Relaxed structures from a DFT study of a Si dangling bond (backed by two C and one N) near the interface of nitrided SiO2 on 4H-SiC(11-20)

They can include metastable forms and reference structures, such as a clean host or a free molecule. Learned potentials proposed many of the starting structures, and made any amorphous part.

A reaction's end (C68FH5N12O60Si107), relaxed in HSE06:
253
Lattice="10.6618 0 0 0 10.0772 0 0.2082 1.0451 27.3764" pbc="T T T"
Si 2.633 0.172 0.631
C 2.698 2.131 0.604
Si 0.936 2.885 0.679
Si 9.965 5.405 0.694
Si 6.196 7.809 0.73
C 6.3 9.684 0.729
Si 8.013 0.381 0.751
Si 6.224 2.849 0.824
Si 4.578 5.281 0.811
Si 0.946 7.849 0.793
N 0.876 4.644 0.888
N 6.192 4.596 0.94
N 4.626 7.032 0.936
N 10.024 7.147 0.936
N 1.007 9.609 0.881
N 7.837 2.135 0.973
C 8.931 4.667 2.132
Si 0.075 0.236 2.197
Si 5.373 0.258 2.228
C 0.029 2.126 2.167
Si 3.57 2.742 2.233
Si 8.909 2.778 2.228
Si 1.817 5.273 2.232
Si 7.159 5.28 2.222
C 1.879 7.153 2.241
C 7.207 7.166 2.171
Si 3.649 7.75 2.233
Si 8.984 7.794 2.207
C 3.618 9.657 2.155
C 8.963 9.694 2.177
C 5.334 2.139 2.288
C 3.575 4.638 2.251
Si 2.717 0.216 3.732
Si 0.913 2.751 3.748
Si 9.819 5.282 3.74
Si 6.3 7.794 3.749
C 6.286 9.686 3.749
Si 8.066 0.245 3.753
C 2.684 2.114 3.753
C 8.054 2.148 3.781
Si 6.264 2.766 3.792
C 0.93 4.643 3.77
C 6.283 4.658 3.782
Si 4.493 5.272 3.783
C 4.52 7.172 3.787
C 9.832 7.181 3.771
Si 0.958 7.792 3.771
C 0.936 9.684 3.761
Si 0.057 0.238 5.299
Si 5.391 0.237 5.288
C 0.043 2.131 5.295
C 5.374 2.131 5.31
Si 3.594 2.749 5.294
Si 8.934 2.76 5.312
C 3.601 4.639 5.307
C 8.937 4.649 5.286
Si 1.825 5.272 5.301
Si 7.164 5.282 5.307
C 1.843 7.169 5.301
C 7.177 7.175 5.289
Si 3.62 7.795 5.306
Si 8.95 7.798 5.301
C 3.612 9.683 5.28
C 8.944 9.686 5.291
C 2.711 2.131 6.833
C 8.042 2.135 6.843
Si 0.937 2.755 6.83
Si 6.266 2.76 6.838
C 0.94 4.644 6.834
C 6.272 4.648 6.838
Si 4.496 5.275 6.837
Si 9.83 5.279 6.826
C 4.505 7.171 6.839
C 9.838 7.172 6.831
Si 0.951 7.795 6.831
Si 6.28 7.797 6.823
C 0.946 9.684 6.837
C 6.276 9.685 6.823
Si 2.72 10.315 6.825
Si 8.052 10.318 6.829
C 5.376 2.135 8.363
C 10.709 2.131 8.365
Si 3.601 2.757 8.372
Si 8.934 2.757 8.376
C 3.605 4.646 8.367
C 8.938 4.645 8.362
Si 1.83 5.277 8.365
Si 7.165 5.281 8.366
C 1.842 7.171 8.358
C 7.173 7.173 8.351
Si 3.615 7.797 8.37
Si 8.948 7.796 8.361
C 3.609 9.687 8.364
C 8.944 9.685 8.363
Si 5.385 10.319 8.354
Si 10.718 10.315 8.377
C 2.708 2.133 9.913
C 8.039 2.134 9.911
Si 0.93 2.752 9.903
Si 6.264 2.762 9.892
C 0.938 4.641 9.895
C 6.273 4.65 9.897
Si 4.5 5.28 9.896
Si 9.824 5.274 9.898
C 4.513 7.177 9.903
C 9.842 7.169 9.887
Si 0.957 7.793 9.889
Si 6.288 7.8 9.883
C 0.947 9.683 9.922
C 6.279 9.687 9.879
Si 2.722 10.315 9.908
Si 8.055 10.318 9.899
C 5.379 2.147 11.418
C 10.7 2.127 11.434
C 8.923 4.639 11.439
C 3.619 4.656 11.428
Si 1.834 5.267 11.422
Si 7.152 5.285 11.432
C 1.854 7.173 11.406
C 7.182 7.181 11.407
Si 3.634 7.798 11.444
Si 8.967 7.799 11.418
C 3.612 9.695 11.449
C 8.941 9.69 11.436
Si 5.398 10.323 11.407
Si 8.917 2.744 11.459
Si 3.591 2.764 11.451
Si 10.717 10.307 11.472
Si 9.845 5.283 12.944
C 9.894 7.169 12.943
C 6.295 9.692 12.94
C 2.662 2.144 13.025
C 8.016 2.125 13.032
Si 0.887 2.72 12.997
Si 6.248 2.77 12.97
C 0.93 4.623 12.961
C 6.266 4.66 13.005
Si 4.482 5.29 12.984
C 4.558 7.172 13.006
Si 1 7.789 12.958
Si 6.324 7.797 12.962
Si 2.705 10.337 12.991
Si 8.072 10.298 13.002
C 0.951 9.677 13.068
N 5.216 2.141 14.24
N 2.02 7.105 14.217
N 10.571 2.003 14.306
N 3.49 4.625 14.29
N 7.332 7.138 14.253
N 9.015 9.577 14.333
Si 3.637 2.875 14.45
Si 1.885 5.372 14.387
Si 7.245 5.383 14.448
Si 8.941 7.815 14.417
Si 5.342 10.457 14.352
Si 8.993 2.767 14.521
C 9 4.669 14.528
Si 3.59 7.824 14.465
C 3.647 9.688 14.464
Si 10.599 10.331 14.552
H 3.141 10.045 15.37
O 6.336 10.107 15.562
O 0.923 5.16 15.702
O 9.647 7.109 15.724
H 8.418 2.276 15.791
O 6.459 4.945 15.788
Si 9.987 5.502 15.891
O 4.17 7.333 15.898
O 3.127 2.532 15.972
O 0.447 9.914 16.069
O 4.147 4.682 17.099
Si 6.391 10.012 17.142
Si 5.727 5.052 17.204
Si 3.326 3.324 17.389
O 9.562 5.054 17.382
Si 4.629 7.599 17.421
O 5.138 9.118 17.615
O 7.772 9.335 17.559
O 6.412 1.413 17.738
Si 0.541 9.982 17.702
O 5.824 6.562 17.751
O 0.415 1.448 18.123
O 1.906 3.579 18.084
O 6.395 3.995 18.214
O 1.96 9.438 18.254
O 4.214 2.492 18.462
O 3.42 7.341 18.456
O 10.078 9.164 18.543
Si 5.817 2.562 18.672
Si 0.951 2.665 19.016
Si 9.882 5.018 18.962
Si 8.524 9.287 18.978
O 0.441 6.03 19.311
Si 2.743 8.514 19.335
O 10.318 3.534 19.422
O 8.609 5.488 19.846
O 7.902 8.022 19.756
O 8.24 10.588 19.904
O 3.944 9.297 20.072
O 6.272 2.325 20.181
O 1.794 2.175 20.299
O 1.762 7.926 20.478
Si 0.658 6.787 20.729
Si 8.421 6.848 20.719
Si 7.193 1.222 20.921
O 9.883 7.365 21.215
O 6.139 10.174 21.449
Si 4.56 9.784 21.479
O 3.727 1.034 21.831
Si 2.34 1.836 21.766
O 1.077 5.745 21.899
O 7.413 6.598 21.941
O 8.068 2.022 22.018
O 1.168 0.979 22.5
O 9.686 4.206 22.593
O 4.318 8.603 22.555
O 2.66 3.156 22.651
Si 8.38 3.29 22.982
O 7.05 4.227 23.003
Si 0.201 5.201 23.151
Si 6.862 5.821 23.263
O 5.327 6.327 23.551
Si 4.962 7.897 23.853
O 10.246 6.427 23.976
O 6.403 8.571 24.064
Si 1.061 10.823 24.096
Si 2.304 3.393 24.209
O 1.191 4.541 24.233
O 8.782 2.668 24.41
O 2.009 9.604 24.517
O 10.212 10.591 24.544
O 7.738 6.154 24.572
O 1.636 2.064 24.838
O 7.582 10.534 25.04
O 3.57 3.755 25.129
Si 9.15 6.727 25.102
O 8.918 8.321 25.096
Si 8.955 1.283 25.183
O 4.045 8.22 25.165
Si 7.44 8.944 25.215
Si 2.89 9.176 25.794
F 7.939 4.268 26.128
O 9.616 6.208 26.565
O 6.901 8.411 26.637
Si 4.008 3.991 26.66
O 3.407 10.495 26.654
O 9.15 1.389 26.786
H 0.397 3.63 26.82
O 1.894 8.393 26.807
O 5.529 3.433 26.91
H 8.34 3.809 26.856
O 4.1 5.615 26.884
H 5.973 11.078 27.215

A reaction's end (C68FH5N12O60Si107), relaxed in HSE06:
253
Lattice="10.6618 0 0 0 10.0772 0 0.2082 1.0451 27.3764" pbc="T T T"
Si 2.626 0.152 0.636
C 2.703 2.13 0.562
Si 7.995 0.391 0.738
Si 0.964 2.905 0.706
Si 9.943 5.386 0.707
Si 6.204 7.815 0.73
C 6.286 9.685 0.736
Si 6.259 2.845 0.803
Si 4.591 5.279 0.806
Si 0.948 7.813 0.828
N 7.843 2.138 0.934
N 0.875 4.645 0.899
N 6.209 4.596 0.923
N 4.636 7.028 0.932
N 10.02 7.126 0.945
N 1.033 9.551 0.98
C 0.041 2.119 2.15
C 8.932 4.658 2.144
Si 0.073 0.223 2.226
Si 5.372 0.257 2.229
Si 3.579 2.738 2.216
Si 8.904 2.767 2.193
C 3.584 4.632 2.244
Si 1.824 5.267 2.245
Si 7.163 5.277 2.219
C 7.21 7.164 2.171
Si 3.657 7.743 2.233
Si 8.983 7.793 2.208
C 3.621 9.652 2.155
C 8.958 9.697 2.171
C 5.34 2.139 2.264
C 1.891 7.133 2.263
Si 2.716 0.21 3.734
Si 8.066 0.243 3.75
C 2.69 2.11 3.74
Si 0.916 2.745 3.747
Si 9.82 5.276 3.744
Si 6.303 7.791 3.749
C 6.286 9.684 3.749
C 8.06 2.144 3.767
Si 6.268 2.761 3.778
C 0.933 4.635 3.776
C 6.285 4.654 3.777
Si 4.497 5.267 3.781
C 4.524 7.168 3.788
C 9.834 7.178 3.773
Si 0.96 7.786 3.783
C 0.936 9.68 3.786
Si 0.057 0.233 5.314
Si 5.393 0.233 5.288
C 0.045 2.127 5.293
C 5.378 2.128 5.301
Si 3.598 2.744 5.287
Si 8.935 2.756 5.304
C 3.604 4.634 5.305
C 8.938 4.645 5.288
Si 1.828 5.267 5.306
Si 7.165 5.278 5.305
C 1.845 7.163 5.31
C 7.179 7.171 5.29
Si 3.623 7.79 5.307
Si 8.951 7.795 5.303
C 3.614 9.68 5.281
C 8.943 9.684 5.293
C 2.713 2.127 6.829
C 8.045 2.132 6.838
Si 0.938 2.752 6.83
Si 6.268 2.756 6.833
C 0.941 4.64 6.838
C 6.274 4.645 6.837
Si 4.498 5.271 6.837
Si 9.831 5.276 6.828
C 4.507 7.167 6.84
C 9.839 7.169 6.834
Si 0.952 7.792 6.837
Si 6.282 7.794 6.823
C 0.947 9.68 6.848
C 6.277 9.682 6.824
Si 2.721 10.311 6.827
Si 8.052 10.315 6.829
C 5.378 2.132 8.36
C 10.711 2.128 8.366
Si 3.603 2.754 8.37
Si 8.936 2.754 8.374
C 3.606 4.643 8.368
C 8.939 4.642 8.364
Si 1.831 5.273 8.368
Si 7.166 5.278 8.366
C 1.843 7.167 8.363
C 7.174 7.17 8.352
Si 3.617 7.794 8.372
Si 8.948 7.793 8.363
C 3.611 9.684 8.366
C 8.944 9.682 8.365
Si 5.387 10.316 8.356
Si 10.72 10.312 8.383
C 2.71 2.131 9.913
C 8.041 2.132 9.911
Si 0.932 2.75 9.905
Si 6.265 2.76 9.891
C 0.939 4.639 9.899
C 6.274 4.648 9.899
Si 4.5 5.277 9.898
Si 9.825 5.271 9.901
C 4.514 7.174 9.905
C 9.843 7.166 9.89
Si 0.958 7.791 9.894
Si 6.289 7.797 9.885
C 0.948 9.68 9.928
C 6.28 9.685 9.882
Si 2.723 10.312 9.911
Si 8.056 10.315 9.901
C 5.381 2.145 11.418
C 10.702 2.125 11.437
C 8.924 4.637 11.443
C 3.62 4.654 11.43
Si 1.835 5.264 11.426
Si 7.152 5.283 11.435
C 1.855 7.171 11.411
C 7.183 7.179 11.409
Si 3.634 7.796 11.446
Si 8.968 7.797 11.421
C 8.942 9.688 11.438
Si 5.4 10.321 11.41
Si 8.919 2.743 11.46
Si 3.592 2.762 11.453
C 3.614 9.693 11.452
Si 10.719 10.305 11.476
Si 9.845 5.282 12.95
C 9.895 7.168 12.946
C 6.297 9.69 12.945
C 2.664 2.142 13.029
C 8.019 2.124 13.033
Si 0.889 2.718 13.001
Si 6.251 2.769 12.97
C 0.93 4.622 12.966
C 6.266 4.659 13.01
Si 4.481 5.288 12.988
C 4.559 7.17 13.007
Si 1.001 7.787 12.962
Si 6.324 7.795 12.964
Si 2.707 10.335 12.996
Si 8.074 10.297 13.004
C 0.953 9.675 13.072
N 5.221 2.14 14.238
N 2.021 7.104 14.221
N 10.572 2.002 14.309
N 3.489 4.624 14.295
N 7.331 7.137 14.255
N 9.015 9.577 14.335
Si 1.882 5.372 14.394
Si 8.941 7.816 14.418
Si 5.347 10.457 14.358
Si 8.994 2.766 14.524
Si 3.643 2.873 14.454
C 9 4.669 14.534
Si 7.246 5.382 14.453
Si 3.592 7.822 14.465
C 3.651 9.687 14.468
Si 10.6 10.329 14.555
H 3.144 10.042 15.374
O 6.342 10.122 15.574
O 0.915 5.164 15.708
O 9.644 7.114 15.728
H 8.418 2.274 15.793
O 6.471 4.95 15.802
Si 9.98 5.508 15.901
O 4.178 7.328 15.894
O 3.155 2.525 15.982
O 0.445 9.906 16.072
O 4.158 4.69 17.099
Si 5.735 5.061 17.216
Si 6.38 10.027 17.155
Si 3.335 3.335 17.391
O 9.54 5.077 17.396
Si 4.623 7.603 17.419
O 5.125 9.125 17.609
O 7.758 9.358 17.593
Si 0.529 9.993 17.705
O 6.388 1.425 17.757
O 5.821 6.573 17.762
O 1.895 3.599 18.038
O 0.387 1.468 18.093
O 6.4 4.01 18.237
O 1.944 9.455 18.274
O 3.403 7.349 18.441
O 4.212 2.527 18.494
O 10.069 9.178 18.554
Si 5.818 2.579 18.701
Si 0.944 2.686 18.975
Si 9.868 5.046 18.976
Si 8.521 9.308 19.006
O 0.42 6.071 19.307
Si 2.735 8.516 19.335
O 10.326 3.562 19.418
O 7.891 8.044 19.786
O 8.615 5.514 19.898
O 8.266 10.612 19.94
O 3.949 9.292 20.058
O 1.83 2.179 20.217
O 6.293 2.334 20.206
O 1.778 7.918 20.495
Si 0.644 6.806 20.735
Si 8.425 6.886 20.761
Si 7.201 1.224 20.954
O 9.888 7.423 21.23
O 6.157 10.15 21.439
Si 4.573 9.786 21.457
Si 2.394 1.868 21.681
O 3.78 1.066 21.782
O 1.008 5.726 21.885
O 7.451 6.657 22.02
O 8.032 1.999 22.109
O 1.228 0.972 22.383
O 2.743 3.239 22.487
O 4.302 8.621 22.541
O 9.668 4.126 22.661
O 6.984 4.259 22.917
Si 8.296 3.308 23.035
Si 0.185 5.15 23.159
Si 6.828 5.832 23.282
O 5.287 6.33 23.546
Si 4.912 7.902 23.847
O 10.211 6.337 24.023
Si 1.056 10.875 23.982
Si 2.441 3.439 24.066
O 6.366 8.523 24.092
O 1.264 4.517 24.163
O 10.153 10.883 24.338
O 1.815 9.575 24.541
O 1.894 2.033 24.597
O 8.504 2.824 24.572
O 7.693 6.007 24.651
O 7.578 10.516 24.914
O 8.893 8.266 25.029
Si 8.874 1.366 25.147
O 3.657 3.812 25.054
Si 9.101 6.666 25.125
O 3.953 8.245 25.119
Si 7.44 8.945 25.188
Si 2.79 9.182 25.768
H 0.814 1.762 26.166
H 0.554 1.205 26.562
Si 4.044 4.005 26.61
O 9.51 6.168 26.609
O 6.938 8.447 26.637
O 3.34 10.489 26.63
O 9.065 1.275 26.748
F 0.328 3.725 26.755
O 1.868 8.371 26.824
O 5.585 3.472 26.854
O 4.111 5.623 26.874
H 5.957 11.074 27.22

A reaction's end (C68FH3N12O60Si107), relaxed in HSE06:
251
Lattice="10.6618 0 0 0 10.0772 0 0.2082 1.0451 27.3764" pbc="T T T"
Si 2.628 0.166 0.615
C 2.713 2.135 0.58
Si 8.007 0.4 0.743
Si 0.968 2.888 0.702
Si 9.946 5.387 0.696
Si 6.201 7.816 0.727
C 6.296 9.689 0.723
Si 6.26 2.851 0.805
Si 4.59 5.284 0.801
Si 0.938 7.841 0.79
N 7.841 2.146 0.935
N 0.872 4.633 0.877
N 6.209 4.601 0.92
N 4.631 7.034 0.928
N 10.017 7.133 0.925
N 1.004 9.601 0.875
C 8.932 4.666 2.137
C 3.615 9.658 2.141
Si 0.073 0.235 2.188
Si 5.372 0.262 2.217
C 0.039 2.127 2.15
Si 3.58 2.745 2.221
Si 8.905 2.776 2.191
C 3.58 4.641 2.238
Si 1.819 5.274 2.223
Si 7.163 5.283 2.214
C 1.878 7.152 2.235
C 7.208 7.17 2.167
Si 3.65 7.751 2.222
Si 8.982 7.797 2.197
C 8.961 9.7 2.17
C 5.34 2.144 2.264
Si 2.717 0.217 3.721
Si 8.067 0.247 3.744
C 2.689 2.116 3.74
Si 0.916 2.752 3.741
Si 9.82 5.282 3.736
Si 6.3 7.797 3.742
C 6.285 9.69 3.74
C 8.061 2.15 3.763
Si 6.269 2.766 3.775
C 0.932 4.645 3.762
C 6.283 4.66 3.772
Si 4.494 5.274 3.775
C 4.519 7.174 3.778
C 9.832 7.183 3.762
Si 0.958 7.793 3.766
C 0.936 9.686 3.753
Si 0.057 0.238 5.292
Si 5.392 0.238 5.28
C 0.045 2.132 5.285
C 5.378 2.133 5.297
Si 3.598 2.75 5.284
Si 8.935 2.761 5.298
C 3.602 4.64 5.298
C 8.937 4.65 5.28
Si 1.826 5.273 5.294
Si 7.164 5.283 5.299
C 1.843 7.17 5.295
C 7.176 7.176 5.283
Si 3.62 7.796 5.298
Si 8.949 7.8 5.294
C 3.613 9.685 5.271
C 8.943 9.688 5.285
C 2.713 2.132 6.825
C 8.044 2.136 6.832
Si 0.938 2.756 6.823
Si 6.268 2.76 6.828
C 0.94 4.645 6.828
C 6.273 4.649 6.831
Si 4.496 5.276 6.83
Si 9.83 5.28 6.82
C 4.505 7.172 6.832
C 9.837 7.174 6.825
Si 0.951 7.796 6.825
Si 6.28 7.799 6.816
C 0.946 9.685 6.831
C 6.276 9.687 6.816
Si 2.72 10.316 6.818
Si 8.053 10.319 6.822
C 7.173 7.174 8.345
Si 5.386 10.32 8.349
C 5.377 2.136 8.355
C 10.711 2.132 8.359
Si 3.602 2.758 8.365
Si 8.935 2.757 8.368
C 3.605 4.647 8.362
C 8.938 4.646 8.357
Si 1.83 5.277 8.36
Si 7.165 5.281 8.36
C 1.841 7.172 8.353
Si 3.615 7.798 8.364
Si 8.948 7.797 8.355
C 3.609 9.688 8.358
C 8.944 9.686 8.358
Si 10.719 10.316 8.372
C 2.709 2.134 9.909
C 8.04 2.135 9.905
Si 0.931 2.752 9.899
Si 6.265 2.762 9.886
C 0.938 4.642 9.891
C 6.273 4.651 9.893
Si 4.499 5.281 9.892
Si 9.824 5.274 9.894
C 4.513 7.177 9.898
C 9.842 7.169 9.883
Si 0.957 7.794 9.885
Si 6.288 7.8 9.878
C 0.948 9.683 9.919
C 6.279 9.688 9.875
Si 2.723 10.315 9.904
Si 8.055 10.318 9.895
C 5.38 2.147 11.413
C 10.702 2.127 11.431
Si 3.591 2.764 11.449
C 8.923 4.639 11.436
C 3.619 4.656 11.425
Si 1.834 5.267 11.419
Si 7.151 5.285 11.429
C 1.853 7.173 11.403
C 7.181 7.181 11.403
Si 3.633 7.798 11.44
Si 8.967 7.799 11.414
C 3.613 9.695 11.446
C 8.942 9.691 11.432
Si 5.399 10.323 11.405
Si 8.918 2.745 11.454
Si 10.718 10.307 11.469
Si 9.845 5.283 12.943
C 9.894 7.17 12.939
C 6.297 9.692 12.941
C 2.664 2.144 13.026
C 8.018 2.126 13.027
Si 0.888 2.719 12.996
Si 6.249 2.77 12.966
C 0.929 4.623 12.96
C 6.265 4.66 13.004
Si 4.481 5.289 12.983
C 4.558 7.171 13.001
Si 0.999 7.788 12.956
Si 6.323 7.796 12.959
Si 2.707 10.337 12.991
Si 8.074 10.298 12.998
C 0.952 9.677 13.068
N 5.219 2.141 14.236
N 2.019 7.104 14.215
N 10.572 2.003 14.305
N 3.488 4.625 14.291
N 7.33 7.137 14.251
N 9.014 9.577 14.331
Si 1.881 5.372 14.388
Si 7.244 5.382 14.447
Si 8.94 7.816 14.413
Si 5.347 10.457 14.355
Si 8.993 2.767 14.518
Si 3.642 2.874 14.453
C 8.999 4.67 14.528
Si 3.59 7.822 14.46
C 3.651 9.687 14.464
Si 10.599 10.331 14.553
H 3.143 10.042 15.369
O 6.34 10.122 15.573
O 0.917 5.162 15.704
O 9.645 7.113 15.722
H 8.417 2.275 15.787
O 6.466 4.944 15.793
Si 9.981 5.506 15.895
O 4.174 7.323 15.889
O 3.149 2.527 15.982
O 0.439 9.913 16.075
O 4.156 4.681 17.103
Si 5.734 5.053 17.21
Si 6.378 10.017 17.154
Si 3.336 3.325 17.398
O 9.543 5.073 17.39
Si 4.623 7.595 17.413
O 5.119 9.119 17.603
O 7.751 9.338 17.594
Si 0.528 9.981 17.709
O 6.397 1.413 17.762
O 5.824 6.566 17.752
O 0.405 1.45 18.122
O 1.905 3.579 18.069
O 6.403 4.001 18.227
O 1.941 9.429 18.27
O 3.408 7.333 18.44
O 4.219 2.513 18.493
O 10.062 9.168 18.552
Si 5.825 2.571 18.699
Si 0.945 2.674 19.006
Si 9.869 5.034 18.97
Si 8.515 9.294 19.007
O 0.428 6.048 19.308
Si 2.737 8.497 19.333
O 10.315 3.548 19.415
O 7.891 8.034 19.796
O 8.614 5.504 19.886
O 8.256 10.599 19.94
O 3.947 9.279 20.057
O 6.301 2.338 20.206
O 1.797 2.186 20.283
O 1.783 7.897 20.495
Si 0.651 6.783 20.736
Si 8.429 6.868 20.76
Si 7.197 1.218 20.955
O 9.895 7.4 21.226
O 6.137 10.159 21.441
Si 4.559 9.774 21.462
Si 2.354 1.841 21.743
O 3.736 1.032 21.8
O 1.019 5.705 21.889
O 7.461 6.626 22.02
O 8.038 1.979 22.112
O 1.186 0.978 22.472
O 4.31 8.599 22.541
O 2.694 3.161 22.62
O 9.674 4.116 22.661
O 6.997 4.232 22.941
Si 8.313 3.283 23.042
Si 0.182 5.15 23.164
Si 6.841 5.809 23.288
O 5.307 6.322 23.553
Si 4.936 7.894 23.846
O 10.196 6.355 23.996
O 6.387 8.537 24.078
Si 1.034 10.854 24.069
Si 2.347 3.393 24.183
O 1.233 4.538 24.209
O 10.148 10.762 24.45
O 1.887 9.582 24.539
O 8.554 2.788 24.569
O 7.698 5.996 24.658
O 1.707 2.05 24.798
O 8.888 8.262 25.046
O 7.569 10.522 25.007
O 3.612 3.761 25.103
Si 9.103 6.665 25.121
O 3.996 8.233 25.133
Si 8.89 1.346 25.201
Si 7.437 8.939 25.206
Si 2.838 9.175 25.777
Si 4.042 4.001 26.635
O 9.526 6.152 26.596
O 6.92 8.416 26.639
O 3.38 10.49 26.63
O 9.14 1.309 26.789
F 0.364 3.594 26.759
O 1.887 8.371 26.812
O 5.587 3.475 26.857
O 4.113 5.623 26.871
H 5.969 11.079 27.207
